Relaxed structures from a DFT study of B on Si's site at the Si core of the basal 90° Shockley partial in SiC (P63mc)

They can include metastable forms and reference structures, such as a clean host or a free molecule. Learned potentials proposed many of the starting structures, and made any amorphous part.

The defect in the dipole's cell (BC448Si447, charge -1), relaxed in r2SCAN:
896
Lattice="19.5527 -20.1928 -1.5565 17.7566 20.1928 1.5522 0 0 12.3107" pbc="T T T"
Si 8.974 -2.389 -0.185
C 8.889 -5.507 -0.063
C 17.575 -17.963 -0.013
Si 19.363 -17.342 -0.009
C 19.453 -15.448 -0.01
Si 15.928 -14.799 -0.008
Si 21.24 -14.824 -0.011
C 15.968 -12.906 -0.01
C 21.283 -12.921 -0.013
Si 14.199 -12.288 -0.006
Si 19.509 -12.289 -0.012
Si 24.852 -12.309 -0.02
C 14.203 -10.408 -0.01
C 19.52 -10.396 -0.011
C 24.865 -10.397 -0.015
Si 12.428 -9.798 -0.012
Si 17.741 -9.767 -0.011
Si 23.083 -9.754 -0.012
Si 28.433 -9.757 -0.016
C 12.411 -7.921 -0.018
C 17.721 -7.873 -0.01
C 23.076 -7.844 -0.01
C 28.442 -7.829 -0.009
Si 8.884 -7.358 -0.034
Si 14.17 -7.287 -0.012
Si 19.49 -7.241 -0.009
Si 24.858 -7.195 -0.009
Si 30.234 -7.199 -0.017
C 14.13 -5.408 -0.009
C 19.437 -5.351 -0.008
C 24.83 -5.284 -0.004
C 30.26 -5.284 -0.021
Si 10.644 -4.891 -0.019
Si 5.408 -4.814 -0.021
Si 15.874 -4.751 -0.006
Si 21.202 -4.705 -0.009
Si 32.079 -4.68 -0.011
Si 26.62 -4.611 0.031
C 10.653 -3.059 -0.009
C 5.49 -2.927 -0.019
C 15.774 -2.858 0
C 21.087 -2.81 -0.011
C 32.16 -2.776 -0.015
Si 13.989 -2.256 0.003
Si 3.789 -2.239 0.011
Si 19.268 -2.198 -0.006
Si 24.645 -2.111 0.012
Si 30.37 -2.087 -0.021
C 13.786 -0.368 0.027
C 19.057 -0.312 -0.003
C 36.01 -0.301 -0.006
C 26.564 -2.68 0.092
C 4.054 -0.346 0.071
Si 5.931 0.242 0.122
Si 11.992 0.227 0.071
Si 27.177 0.544 0.373
Si 9.406 0.202 1.201
C 8.072 -3.03 1.363
Si 25.088 0.536 1.405
C 8.968 2.094 1.412
C 20.229 -17.979 1.533
Si 22.036 -17.362 1.536
C 22.118 -15.466 1.529
C 16.805 -15.432 1.527
Si 23.918 -14.851 1.521
Si 18.578 -14.809 1.527
C 13.317 -12.902 1.529
C 18.622 -12.912 1.527
C 23.953 -12.938 1.521
Si 16.852 -12.284 1.527
Si 22.177 -12.295 1.525
C 11.549 -10.416 1.527
C 16.859 -10.399 1.527
C 22.191 -10.394 1.527
C 27.54 -10.407 1.522
Si 9.774 -9.815 1.524
Si 15.082 -9.782 1.527
Si 20.407 -9.762 1.528
Si 25.76 -9.752 1.525
C 9.764 -7.947 1.511
C 15.063 -7.896 1.526
C 20.392 -7.862 1.529
C 25.762 -7.83 1.529
Si 11.529 -7.331 1.526
Si 16.823 -7.259 1.529
Si 22.167 -7.224 1.529
Si 27.549 -7.182 1.534
C 6.256 -5.458 1.516
C 11.509 -5.467 1.529
C 16.773 -5.372 1.532
C 22.119 -5.33 1.531
C 27.557 -5.265 1.546
Si 8.029 -4.88 1.457
Si 13.242 -4.79 1.529
Si 18.527 -4.726 1.531
Si 23.893 -4.672 1.533
Si 29.384 -4.646 1.533
C 2.888 -2.871 1.541
C 13.168 -2.898 1.541
C 18.413 -2.833 1.534
C 23.777 -2.78 1.535
C 29.453 -2.753 1.535
Si 6.372 -2.36 1.526
Si 11.396 -2.314 1.526
Si 16.611 -2.218 1.541
Si 21.942 -2.173 1.533
Si 33.115 -2.165 1.528
C 21.695 -0.292 1.53
C 33.36 -0.277 1.501
Si 19.898 0.328 1.54
Si 35.157 0.34 1.524
Si 29.918 0.449 1.547
C 14.384 2.177 1.549
C 19.729 2.221 1.542
Si 5.18 2.797 1.544
Si 10.753 2.756 1.514
Si 16.157 2.821 1.545
Si 21.477 2.864 1.541
C 5.248 4.697 1.535
C 10.688 4.66 1.53
C 16.069 4.712 1.542
C 21.398 4.749 1.545
C 31.919 4.78 1.545
Si 7.055 5.308 1.508
Si 12.47 5.316 1.539
Si 17.841 5.355 1.542
C 7.077 7.231 1.526
C 12.444 7.227 1.54
C 17.798 7.251 1.543
C 23.119 7.282 1.547
Si 10.655 7.856 1.537
Si 16.014 7.87 1.543
Si 21.345 7.885 1.544
C 10.658 9.774 1.541
C 16.007 9.765 1.543
C 21.329 9.764 1.543
C 26.645 9.769 1.539
Si 14.229 10.405 1.543
Si 19.559 10.396 1.543
Si 24.871 10.377 1.54
C 24.866 12.247 1.535
C 14.251 12.311 1.546
C 19.571 12.287 1.544
Si 16.039 12.932 1.546
Si 21.347 12.897 1.542
C 16.095 14.826 1.548
C 21.389 14.78 1.543
Si 17.89 15.451 1.549
Si 27.664 -2.076 1.611
C 11.156 -0.423 1.592
C 1.344 -0.316 1.551
C 16.393 -0.332 1.558
Si 3.15 0.303 1.567
Si 14.572 0.283 1.582
C 3.352 2.194 1.551
C 24.938 2.387 1.56
Si 31.808 2.894 1.567
Si 26.713 2.99 1.636
C 26.667 4.847 1.574
Si 23.153 5.401 1.552
Si 28.444 5.418 1.579
C 28.43 7.303 1.55
Si 26.658 7.902 1.551
C 18.004 17.347 1.555
Si 16.254 17.998 1.552
C 28.155 -0.23 1.742
C 30.03 2.337 1.655
C 6.745 -0.524 1.758
C 8.278 -0.529 2.471
Si 8.808 -2.36 2.906
Si 8.883 -7.345 3.045
C 8.878 -5.483 3.02
Si 10.618 -4.836 3.049
Si 24.686 -2.115 3.044
C 24.411 -0.237 3
C 30.82 -0.243 3.014
Si 22.561 0.361 3.049
Si 7.941 2.719 2.971
C 7.954 4.642 3.026
C 17.571 -17.962 3.065
Si 19.359 -17.341 3.069
C 19.45 -15.447 3.067
Si 15.939 -14.785 3.064
Si 21.237 -14.823 3.066
C 15.975 -12.898 3.066
C 21.281 -12.92 3.064
Si 14.201 -12.29 3.064
Si 19.508 -12.289 3.066
Si 24.854 -12.31 3.058
C 14.205 -10.411 3.065
C 19.52 -10.396 3.067
C 24.867 -10.398 3.063
Si 12.43 -9.803 3.064
Si 17.74 -9.769 3.067
Si 23.084 -9.755 3.066
Si 28.433 -9.757 3.064
C 12.418 -7.931 3.06
C 17.72 -7.875 3.068
C 23.077 -7.844 3.068
C 28.442 -7.828 3.073
Si 14.172 -7.288 3.063
Si 19.488 -7.242 3.068
Si 24.859 -7.196 3.068
Si 30.234 -7.2 3.075
C 14.133 -5.409 3.064
C 19.435 -5.352 3.07
C 24.832 -5.287 3.069
C 30.262 -5.285 3.084
Si 5.409 -4.82 3.065
Si 15.874 -4.749 3.07
Si 21.2 -4.707 3.07
Si 32.086 -4.689 3.074
Si 26.623 -4.613 3.075
C 5.496 -2.942 3.073
C 10.575 -2.939 3.056
C 15.771 -2.854 3.078
C 21.081 -2.815 3.07
C 32.181 -2.797 3.078
C 26.572 -2.684 3.078
Si 13.98 -2.25 3.085
Si 3.784 -2.248 3.08
Si 19.265 -2.199 3.074
Si 30.411 -2.093 3.069
C 13.7 -0.367 3.14
C 3.972 -0.35 3.11
C 19.047 -0.315 3.072
C 36 -0.3 3.075
Si 5.765 0.239 3.146
Si 0.5 0.322 3.093
Si 17.25 0.31 3.085
Si 32.557 0.37 3.052
C 6.068 2.131 3.067
C 11.663 2.119 3.086
C 17.073 2.204 3.082
C 22.362 2.247 3.081
C 32.708 2.258 3.077
Si 13.455 2.782 3.089
Si 18.83 2.843 3.079
Si 24.087 2.928 3.1
Si 34.472 2.871 3.076
B 29.274 3.014 3.102
C 13.378 4.681 3.08
C 18.743 4.73 3.081
C 29.298 4.73 3.085
C 24.033 4.8 3.101
Si 9.759 5.28 3.064
Si 15.159 5.335 3.082
Si 20.504 5.373 3.082
Si 25.791 5.438 3.108
Si 31.034 5.397 3.083
C 9.758 7.209 3.074
C 15.122 7.239 3.082
C 20.463 7.262 3.083
C 25.769 7.308 3.091
Si 7.978 7.865 3.069
Si 13.334 7.862 3.081
Si 18.685 7.878 3.082
Si 23.998 7.899 3.086
Si 29.31 7.906 3.083
C 13.332 9.768 3.083
C 18.672 9.765 3.082
C 23.984 9.768 3.08
Si 11.553 10.423 3.081
Si 16.899 10.4 3.082
Si 22.213 10.388 3.081
C 11.568 12.346 3.084
C 16.918 12.298 3.084
C 22.216 12.269 3.08
Si 18.699 12.919 3.084
Si 23.991 12.864 3.074
Si 13.365 12.956 3.083
C 18.753 14.808 3.086
C 13.411 14.855 3.085
Si 20.538 15.427 3.085
Si 15.22 15.472 3.087
C 15.328 17.368 3.088
Si 18.91 17.98 3.094
Si 11.822 0.218 3.187
C 27.65 2.436 3.154
Si 27.895 0.615 3.44
Si 8.339 0.212 4.293
C 8.057 -3.009 4.496
Si 29.969 0.59 4.454
C 8.796 2.081 4.502
C 30.081 2.444 4.519
C 20.227 -17.977 4.607
Si 22.033 -17.359 4.61
C 22.118 -15.464 4.603
C 16.801 -15.433 4.605
Si 18.577 -14.811 4.606
Si 23.917 -14.849 4.596
C 13.323 -12.892 4.608
C 18.621 -12.913 4.605
C 23.953 -12.938 4.597
Si 16.852 -12.284 4.605
Si 22.176 -12.295 4.602
C 11.549 -10.417 4.602
C 16.859 -10.398 4.606
C 22.191 -10.394 4.604
C 27.539 -10.408 4.599
Si 9.774 -9.815 4.598
Si 15.081 -9.78 4.603
Si 20.408 -9.761 4.605
Si 25.76 -9.751 4.603
C 9.765 -7.949 4.584
C 15.062 -7.894 4.604
C 20.393 -7.86 4.607
C 25.761 -7.828 4.607
Si 11.528 -7.328 4.589
Si 16.823 -7.259 4.606
Si 22.17 -7.221 4.607
Si 27.545 -7.173 4.612
C 6.257 -5.464 4.597
C 11.507 -5.461 4.582
C 16.772 -5.372 4.609
C 22.126 -5.324 4.608
C 27.535 -5.24 4.624
Si 8.021 -4.871 4.556
Si 13.248 -4.802 4.603
Si 18.526 -4.727 4.61
Si 23.905 -4.665 4.606
Si 29.339 -4.594 4.608
C 2.891 -2.865 4.621
C 13.182 -2.92 4.613
C 18.412 -2.834 4.613
C 23.81 -2.765 4.598
C 29.336 -2.625 4.603
Si 11.415 -2.367 4.626
Si 6.376 -2.301 4.609
Si 16.613 -2.218 4.617
Si 21.953 -2.171 4.602
Si 33.126 -2.167 4.608
C 1.359 -0.316 4.641
C 16.407 -0.332 4.623
C 21.695 -0.292 4.579
C 33.36 -0.279 4.606
Si 14.597 0.285 4.64
Si 19.896 0.328 4.601
Si 35.154 0.341 4.617
Si 25.132 0.393 4.595
C 3.366 2.189 4.635
C 14.399 2.179 4.623
C 19.725 2.22 4.616
C 24.982 2.288 4.623
Si 10.684 2.684 4.598
Si 5.2 2.782 4.628
Si 16.164 2.824 4.621
Si 21.471 2.865 4.616
Si 31.842 2.937 4.594
Si 26.712 2.975 4.649
C 10.655 4.619 4.61
C 5.255 4.687 4.615
C 16.073 4.714 4.619
C 21.396 4.751 4.621
C 31.939 4.809 4.618
Si 7.062 5.295 4.588
Si 12.453 5.296 4.616
Si 17.843 5.356 4.62
Si 23.146 5.414 4.627
Si 28.443 5.408 4.603
C 7.08 7.223 4.604
C 12.436 7.216 4.618
C 17.8 7.252 4.621
C 23.115 7.29 4.625
C 28.43 7.297 4.617
Si 10.652 7.857 4.614
Si 16.015 7.871 4.62
Si 21.342 7.889 4.622
Si 26.659 7.901 4.625
C 10.658 9.774 4.618
C 16.007 9.766 4.621
C 21.327 9.766 4.62
C 26.645 9.768 4.616
Si 14.23 10.407 4.62
Si 19.558 10.396 4.621
Si 24.871 10.379 4.617
C 14.25 12.314 4.622
C 19.57 12.286 4.622
C 24.867 12.252 4.612
Si 16.039 12.933 4.623
Si 21.346 12.896 4.62
C 16.094 14.827 4.625
C 21.388 14.778 4.622
Si 17.89 15.453 4.626
C 18.004 17.35 4.632
Si 16.251 17.998 4.629
Si 27.384 -2.046 4.668
C 6.594 -0.404 4.688
Si 3.177 0.298 4.667
C 26.664 4.836 4.651
C 11.025 -0.536 4.836
C 26.903 -0.219 4.789
C 9.483 -0.556 5.513
Si 8.974 -2.389 5.97
C 17.569 -17.962 6.138
Si 19.361 -17.341 6.144
C 19.452 -15.448 6.144
Si 15.934 -14.797 6.143
Si 21.239 -14.824 6.144
C 15.969 -12.905 6.144
C 21.283 -12.921 6.142
Si 14.203 -12.279 6.143
Si 19.509 -12.289 6.143
Si 24.852 -12.308 6.135
C 14.204 -10.403 6.143
C 19.52 -10.396 6.144
C 24.865 -10.397 6.141
Si 12.427 -9.797 6.141
Si 17.74 -9.767 6.144
Si 23.083 -9.754 6.143
Si 28.433 -9.757 6.139
C 12.411 -7.92 6.136
C 17.721 -7.873 6.145
C 23.077 -7.843 6.146
C 28.442 -7.829 6.146
Si 8.883 -7.357 6.12
Si 14.17 -7.287 6.143
Si 19.489 -7.241 6.146
Si 24.859 -7.194 6.146
Si 30.234 -7.2 6.138
C 8.889 -5.507 6.092
C 14.13 -5.408 6.146
C 19.437 -5.351 6.147
C 30.26 -5.284 6.134
Si 10.645 -4.891 6.136
Si 5.408 -4.814 6.134
Si 15.874 -4.75 6.149
Si 21.202 -4.705 6.146
Si 32.079 -4.681 6.143
C 10.653 -3.058 6.146
C 5.49 -2.927 6.137
C 21.087 -2.81 6.144
C 32.161 -2.777 6.138
Si 19.268 -2.197 6.15
Si 30.372 -2.088 6.12
C 24.238 -0.258 6.1
C 36.01 -0.301 6.149
C 30.639 -0.198 6.069
Si 22.497 0.352 6.127
Si 32.487 0.38 6.12
C 11.69 2.12 6.141
C 22.356 2.247 6.148
C 32.677 2.262 6.142
Si 7.952 2.722 6.09
Si 24.084 2.933 6.147
Si 29.273 2.946 6.129
C 7.958 4.645 6.125
Si 9.759 5.283 6.144
Si 7.977 7.865 6.146
C 24.83 -5.283 6.151
Si 26.621 -4.609 6.184
C 15.774 -2.858 6.156
C 26.566 -2.676 6.242
Si 13.989 -2.256 6.158
Si 3.789 -2.239 6.166
Si 24.646 -2.109 6.165
C 13.786 -0.368 6.182
C 4.054 -0.346 6.227
C 19.057 -0.312 6.152
Si 11.992 0.227 6.226
Si 0.496 0.324 6.167
Si 17.244 0.31 6.166
C 6.098 2.14 6.184
C 17.071 2.203 6.162
C 27.516 2.36 6.228
Si 13.467 2.794 6.153
Si 18.83 2.84 6.158
Si 34.462 2.869 6.151
C 13.383 4.688 6.155
C 18.743 4.729 6.159
C 24.032 4.803 6.158
C 29.292 4.821 6.169
Si 15.162 5.338 6.156
Si 20.505 5.371 6.16
Si 25.791 5.439 6.178
Si 31.059 5.418 6.155
C 9.759 7.211 6.152
C 15.124 7.24 6.158
C 20.464 7.261 6.161
C 25.77 7.309 6.168
Si 13.335 7.861 6.156
Si 18.685 7.878 6.16
Si 23.998 7.9 6.163
Si 29.308 7.906 6.154
C 13.334 9.766 6.158
C 18.672 9.765 6.16
C 23.984 9.768 6.157
Si 11.555 10.418 6.158
Si 16.899 10.4 6.16
Si 22.213 10.388 6.158
C 11.574 12.335 6.162
C 16.918 12.299 6.162
C 22.216 12.269 6.158
Si 18.699 12.919 6.161
Si 23.992 12.862 6.153
Si 13.368 12.953 6.164
C 18.753 14.809 6.164
C 13.417 14.851 6.167
Si 20.538 15.43 6.163
Si 15.223 15.47 6.165
C 15.334 17.366 6.169
Si 18.912 17.981 6.175
Si 5.931 0.242 6.278
Si 27.176 0.547 6.518
Si 9.406 0.202 7.357
C 8.072 -3.03 7.518
Si 8.029 -4.88 7.612
Si 25.086 0.537 7.556
C 8.968 2.094 7.568
C 20.225 -17.979 7.688
Si 22.034 -17.362 7.691
C 22.118 -15.465 7.684
C 16.804 -15.431 7.683
Si 23.917 -14.851 7.677
Si 18.58 -14.809 7.682
C 13.325 -12.883 7.684
C 18.622 -12.912 7.682
C 23.953 -12.938 7.676
Si 16.853 -12.283 7.682
Si 22.176 -12.295 7.681
C 11.548 -10.413 7.682
C 16.859 -10.398 7.682
C 22.191 -10.394 7.682
C 27.54 -10.407 7.677
Si 9.773 -9.812 7.679
Si 15.082 -9.78 7.683
Si 20.407 -9.762 7.683
Si 25.76 -9.751 7.68
C 9.764 -7.945 7.667
C 15.063 -7.895 7.681
C 20.392 -7.861 7.685
C 25.763 -7.83 7.684
Si 11.529 -7.33 7.682
Si 16.823 -7.258 7.684
Si 22.168 -7.224 7.684
Si 27.549 -7.182 7.689
C 6.256 -5.458 7.671
C 11.509 -5.467 7.684
C 16.773 -5.372 7.687
C 22.12 -5.329 7.686
C 27.557 -5.263 7.7
Si 13.242 -4.791 7.685
Si 18.527 -4.726 7.687
Si 23.894 -4.672 7.688
Si 29.385 -4.647 7.686
C 2.888 -2.871 7.697
C 13.168 -2.899 7.697
C 18.413 -2.833 7.689
C 23.778 -2.778 7.689
C 29.456 -2.751 7.686
Si 6.372 -2.36 7.681
Si 11.396 -2.314 7.681
Si 16.611 -2.218 7.696
Si 21.942 -2.172 7.687
Si 33.114 -2.165 7.681
C 11.156 -0.423 7.747
C 1.344 -0.316 7.706
C 16.393 -0.332 7.713
C 21.696 -0.291 7.684
C 33.357 -0.275 7.654
Si 3.15 0.303 7.723
Si 14.572 0.283 7.738
Si 19.898 0.329 7.695
Si 35.155 0.34 7.678
Si 29.926 0.406 7.674
C 3.351 2.194 7.706
C 14.384 2.177 7.705
C 19.73 2.221 7.696
C 30.078 2.295 7.7
C 24.915 2.388 7.706
Si 5.179 2.796 7.699
Si 10.753 2.756 7.67
Si 16.157 2.821 7.701
Si 21.478 2.865 7.693
Si 31.849 2.895 7.694
C 5.248 4.697 7.691
C 10.688 4.66 7.686
C 16.069 4.712 7.697
C 21.399 4.749 7.7
C 26.666 4.848 7.73
C 31.919 4.781 7.699
Si 7.055 5.308 7.663
Si 12.47 5.316 7.694
Si 17.841 5.355 7.698
Si 23.153 5.401 7.705
Si 28.429 5.453 7.699
C 7.077 7.231 7.682
C 12.444 7.227 7.695
C 17.798 7.251 7.698
C 23.12 7.282 7.703
C 28.426 7.321 7.698
Si 10.655 7.856 7.692
Si 16.014 7.87 7.698
Si 21.345 7.885 7.7
Si 26.653 7.911 7.703
C 10.658 9.774 7.696
C 16.007 9.765 7.699
C 21.329 9.764 7.698
C 26.643 9.775 7.694
Si 14.229 10.405 7.699
Si 19.559 10.396 7.698
Si 24.869 10.379 7.695
C 24.865 12.249 7.691
C 14.251 12.311 7.701
C 19.571 12.287 7.7
Si 16.039 12.932 7.701
Si 21.347 12.897 7.697
C 16.095 14.826 7.704
C 21.389 14.78 7.698
Si 17.89 15.451 7.704
C 18.004 17.347 7.71
Si 16.254 17.998 7.707
Si 27.663 -2.083 7.76
Si 26.67 2.992 7.754
C 6.745 -0.524 7.914
C 28.156 -0.234 7.89
C 8.278 -0.529 8.627
Si 8.808 -2.36 9.061
Si 7.941 2.719 9.127
C 17.566 -17.961 9.224
Si 19.357 -17.34 9.226
C 19.45 -15.447 9.223
Si 15.944 -14.783 9.224
Si 21.237 -14.823 9.221
C 15.976 -12.897 9.223
C 21.281 -12.92 9.22
Si 14.205 -12.282 9.225
Si 19.508 -12.289 9.222
Si 24.854 -12.31 9.213
C 14.206 -10.406 9.223
C 19.52 -10.396 9.222
C 24.867 -10.398 9.219
Si 12.43 -9.802 9.222
Si 17.739 -9.768 9.223
Si 23.084 -9.755 9.221
Si 28.433 -9.756 9.219
C 12.417 -7.93 9.216
C 17.72 -7.875 9.223
C 23.077 -7.844 9.223
C 28.442 -7.827 9.229
Si 8.883 -7.345 9.201
Si 14.172 -7.288 9.219
Si 19.489 -7.242 9.224
Si 24.859 -7.196 9.223
Si 30.234 -7.199 9.23
C 8.878 -5.482 9.175
C 14.133 -5.409 9.22
C 19.435 -5.352 9.226
C 24.833 -5.287 9.224
C 30.262 -5.284 9.239
Si 5.409 -4.82 9.22
Si 10.618 -4.836 9.205
Si 15.874 -4.749 9.226
Si 21.2 -4.706 9.225
Si 32.087 -4.689 9.229
Si 26.623 -4.614 9.23
C 5.496 -2.942 9.228
C 10.575 -2.939 9.211
C 15.771 -2.854 9.233
C 21.081 -2.814 9.225
C 32.182 -2.797 9.234
C 26.573 -2.684 9.232
Si 13.98 -2.25 9.241
Si 3.784 -2.248 9.236
Si 19.266 -2.199 9.229
Si 24.685 -2.115 9.199
Si 30.411 -2.1 9.225
C 19.048 -0.314 9.227
C 35.998 -0.299 9.231
C 24.412 -0.235 9.155
C 30.816 -0.242 9.171
Si 0.499 0.323 9.248
Si 17.25 0.31 9.241
Si 22.56 0.361 9.204
Si 32.559 0.367 9.208
C 6.067 2.131 9.222
C 11.663 2.119 9.241
C 17.074 2.204 9.237
C 22.358 2.247 9.237
C 32.704 2.259 9.232
Si 13.455 2.782 9.244
Si 18.831 2.843 9.234
Si 34.476 2.872 9.232
Si 29.278 3.001 9.248
C 7.954 4.642 9.181
C 13.378 4.681 9.235
C 18.743 4.73 9.236
C 29.299 4.853 9.239
Si 9.759 5.28 9.22
Si 15.159 5.335 9.237
Si 20.505 5.372 9.238
Si 31.068 5.433 9.238
C 9.758 7.209 9.23
C 15.122 7.239 9.237
C 20.464 7.262 9.238
C 25.77 7.31 9.247
Si 7.977 7.865 9.224
Si 13.334 7.862 9.237
Si 18.685 7.878 9.237
Si 23.997 7.9 9.242
Si 29.309 7.913 9.238
C 13.332 9.769 9.238
C 18.672 9.765 9.237
C 23.983 9.769 9.235
Si 11.553 10.423 9.236
Si 16.899 10.4 9.238
Si 22.212 10.388 9.236
C 11.568 12.346 9.24
C 16.918 12.298 9.239
C 22.216 12.27 9.236
Si 18.699 12.919 9.239
Si 23.991 12.865 9.229
Si 13.366 12.956 9.239
C 18.753 14.808 9.242
C 13.411 14.855 9.24
Si 20.538 15.427 9.24
Si 15.22 15.472 9.242
C 15.327 17.369 9.243
Si 18.91 17.981 9.25
C 13.7 -0.367 9.295
C 3.972 -0.35 9.265
Si 5.765 0.239 9.301
Si 11.822 0.218 9.342
C 27.527 2.38 9.304
Si 24.078 2.929 9.257
C 24.033 4.801 9.257
Si 25.788 5.442 9.264
Si 27.878 0.57 9.597
Si 8.339 0.212 10.448
Si 29.968 0.551 10.634
C 9.765 -7.949 10.74
Si 11.528 -7.328 10.746
C 11.507 -5.462 10.738
Si 8.021 -4.871 10.712
C 8.057 -3.009 10.651
C 21.695 -0.291 10.735
C 8.796 2.08 10.658
Si 7.062 5.295 10.743
C 20.228 -17.977 10.762
Si 22.033 -17.359 10.766
C 22.118 -15.464 10.759
C 16.801 -15.433 10.763
Si 18.577 -14.811 10.763
Si 23.917 -14.849 10.752
C 13.323 -12.893 10.762
C 18.621 -12.913 10.761
C 23.953 -12.938 10.752
Si 16.852 -12.284 10.764
Si 22.176 -12.295 10.758
C 11.549 -10.418 10.761
C 16.859 -10.398 10.763
C 22.191 -10.394 10.76
C 27.539 -10.408 10.754
Si 9.774 -9.815 10.755
Si 15.081 -9.78 10.763
Si 20.408 -9.761 10.761
Si 25.76 -9.751 10.758
C 15.062 -7.894 10.76
C 20.393 -7.859 10.762
C 25.761 -7.828 10.762
Si 16.823 -7.259 10.762
Si 22.17 -7.221 10.762
Si 27.545 -7.173 10.768
C 6.257 -5.464 10.753
C 16.772 -5.372 10.764
C 22.126 -5.324 10.763
C 27.535 -5.24 10.78
Si 13.248 -4.802 10.759
Si 18.526 -4.727 10.765
Si 23.905 -4.665 10.761
Si 29.339 -4.594 10.765
C 2.891 -2.865 10.776
C 13.182 -2.92 10.768
C 18.412 -2.834 10.768
C 23.81 -2.764 10.754
C 29.337 -2.623 10.763
Si 11.415 -2.367 10.781
Si 6.376 -2.301 10.764
Si 16.613 -2.218 10.772
Si 21.953 -2.17 10.758
Si 33.124 -2.166 10.766
Si 27.38 -2.057 10.829
C 6.594 -0.404 10.843
C 1.359 -0.316 10.796
C 16.407 -0.332 10.779
C 33.356 -0.276 10.765
Si 3.177 0.298 10.822
Si 14.597 0.285 10.795
Si 19.896 0.328 10.757
Si 35.152 0.341 10.774
Si 25.124 0.39 10.756
C 3.365 2.189 10.789
C 14.4 2.179 10.778
C 19.725 2.22 10.773
C 24.962 2.286 10.789
C 30.135 2.398 10.789
Si 10.684 2.684 10.754
Si 5.199 2.782 10.783
Si 16.165 2.824 10.776
Si 21.472 2.865 10.775
Si 31.883 2.937 10.779
Si 26.677 2.973 10.837
C 10.655 4.619 10.765
C 5.255 4.687 10.77
C 16.073 4.714 10.775
C 21.396 4.751 10.777
C 26.664 4.833 10.806
C 31.939 4.81 10.775
Si 12.453 5.296 10.771
Si 17.843 5.356 10.775
Si 23.147 5.413 10.785
Si 28.429 5.442 10.793
C 7.08 7.223 10.759
C 12.436 7.216 10.773
C 17.8 7.251 10.776
C 23.116 7.289 10.781
C 28.426 7.313 10.78
Si 10.652 7.857 10.769
Si 16.015 7.871 10.775
Si 21.342 7.888 10.778
Si 26.653 7.909 10.784
C 10.658 9.775 10.773
C 16.007 9.766 10.776
C 21.327 9.766 10.776
C 26.643 9.772 10.772
Si 14.23 10.407 10.776
Si 19.558 10.396 10.776
Si 24.87 10.381 10.773
C 14.25 12.314 10.778
C 19.57 12.286 10.778
C 24.867 12.253 10.767
Si 16.039 12.933 10.778
Si 21.346 12.897 10.776
C 16.094 14.827 10.78
C 21.388 14.778 10.777
Si 17.89 15.453 10.781
C 18.002 17.351 10.788
Si 16.25 17.999 10.785
C 11.025 -0.536 10.991
C 26.896 -0.23 10.953
C 9.483 -0.556 11.668
C 30.634 -0.196 12.249
Si 7.952 2.722 12.245
C 24.235 -0.26 12.259
Si 0.496 0.324 12.322
Si 17.244 0.31 12.321
Si 22.495 0.352 12.285
Si 32.486 0.381 12.286
C 6.098 2.14 12.339
C 11.69 2.12 12.297
C 17.071 2.203 12.318
C 22.356 2.247 12.31
C 32.681 2.262 12.323
Si 13.467 2.794 12.308
Si 18.83 2.84 12.314
Si 24.085 2.932 12.319
Si 34.463 2.869 12.32
C 7.958 4.645 12.28
C 13.383 4.688 12.31
C 18.743 4.729 12.315
C 24.032 4.802 12.316
C 29.292 4.82 12.326
Si 9.759 5.283 12.299
Si 15.162 5.338 12.312
Si 20.505 5.371 12.316
Si 25.792 5.437 12.342
Si 31.059 5.418 12.321
C 9.759 7.211 12.307
C 15.124 7.24 12.313
C 20.464 7.261 12.316
C 25.771 7.307 12.324
Si 7.977 7.865 12.301
Si 13.335 7.861 12.311
Si 18.685 7.878 12.315
Si 23.998 7.899 12.319
Si 29.308 7.906 12.322
C 13.333 9.766 12.313
C 18.672 9.765 12.315
C 23.984 9.768 12.313
Si 11.555 10.418 12.313
Si 16.899 10.4 12.315
Si 22.213 10.388 12.314
C 11.574 12.335 12.318
C 16.918 12.299 12.317
C 22.217 12.269 12.313
Si 18.699 12.919 12.317
Si 23.992 12.862 12.309
Si 13.368 12.954 12.319
C 18.752 14.81 12.319
C 13.416 14.852 12.323
Si 20.538 15.43 12.319
Si 15.223 15.471 12.321
C 15.333 17.368 12.325
Si 18.912 17.981 12.33
C 27.517 2.356 12.385
Si 29.273 2.946 12.379
